Relaxed structures from a DFT study of perovskite SrTiO3; (111) film at +2% biaxial strain

They can include metastable forms, forms that only their symmetry keeps from distorting, and reference structures, such as a clean host or a free molecule. Many lattices were held, and may come from another functional. Learned potentials proposed many of the starting structures, and made any amorphous part.

A crystal, started in the perovskite structure (12 O, 4 Sr and 4 Ti atoms), relaxed in PBEsol while clamped as a (111) film:
20
Lattice="3.8856 3.8933 -0.0762 3.9706 -3.9706 0 0.085 0.0773 -7.865" pbc="T T T"
O 5.948 -1.922 -7.876
Sr 4.045 -3.841 -7.767
O 2.27 -1.944 -7.839
Sr 4.003 0.096 -7.81
O 4.046 2.1 -6.056
O 2.228 0.026 -5.915
O 5.906 -0.013 -5.892
O 4.089 -2.087 -5.764
Ti 2.024 -1.853 -5.794
Ti 5.952 -1.902 -5.822
O 5.863 1.971 -3.982
Sr 3.96 0.052 -3.873
O 2.185 1.949 -3.944
Sr 4.003 -3.875 -3.84
O 4.046 -1.871 -2.086
O 6.113 -0.052 -2.021
Ti 1.982 -1.902 -1.851
Ti 5.91 -1.93 -1.9
O 1.935 -0.013 -1.921
O 4.004 1.807 -1.87

A crystal, started in the perovskite structure (12 O, 4 Sr and 4 Ti atoms), relaxed in r2SCAN+rVV10 while clamped as a (111) film:
20
Lattice="3.8948 3.8991 -0.0754 3.9753 -3.9753 0 0.0804 0.0761 -7.8752" pbc="T T T"
O 5.978 -1.908 -7.885
Sr 4.053 -3.853 -7.784
O 2.234 -1.958 -7.847
Sr 4.013 0.089 -7.826
O 4.049 2.076 -6.029
O 2.192 0.027 -5.933
O 5.939 -0.011 -5.882
O 4.089 -2.054 -5.797
Ti 2.027 -1.86 -5.804
Ti 5.962 -1.907 -5.833
Sr 4.013 -3.886 -3.851
O 2.002 -1.908 -3.909
Sr 3.973 0.046 -3.884
O 2.153 1.941 -3.947
O 4.049 -1.9 -2.054
O 6.087 -0.049 -2.033
Ti 1.987 -1.907 -1.858
Ti 5.922 -1.936 -1.904
O 1.963 -0.011 -1.907
O 4.009 1.845 -1.897

A crystal, started in the perovskite structure (12 O, 4 Sr and 4 Ti atoms), relaxed in LDA while clamped as a (111) film:
20
Lattice="3.8441 3.8455 -0.0822 3.9306 -3.9306 0 0.0866 0.0852 -7.7791" pbc="T T T"
O 5.869 -1.813 -7.782
Sr 4.031 -3.81 -7.699
O 2.243 -1.977 -7.741
Sr 3.987 0.079 -7.741
O 3.99 2.089 -5.992
O 2.192 0.045 -5.916
Ti 5.914 -1.902 -5.776
O 5.832 0.002 -5.751
O 4.033 -2.049 -5.689
Ti 2.025 -1.848 -5.745
O 1.938 -1.813 -3.852
Sr 3.944 0.035 -3.85
O 2.156 1.869 -3.893
Sr 3.987 -3.851 -3.811
O 3.99 -1.842 -2.062
O 6.036 -0.041 -2.068
Ti 5.869 -1.933 -1.897
Ti 1.983 -1.902 -1.846
O 1.901 0.002 -1.821
O 3.946 1.797 -1.84
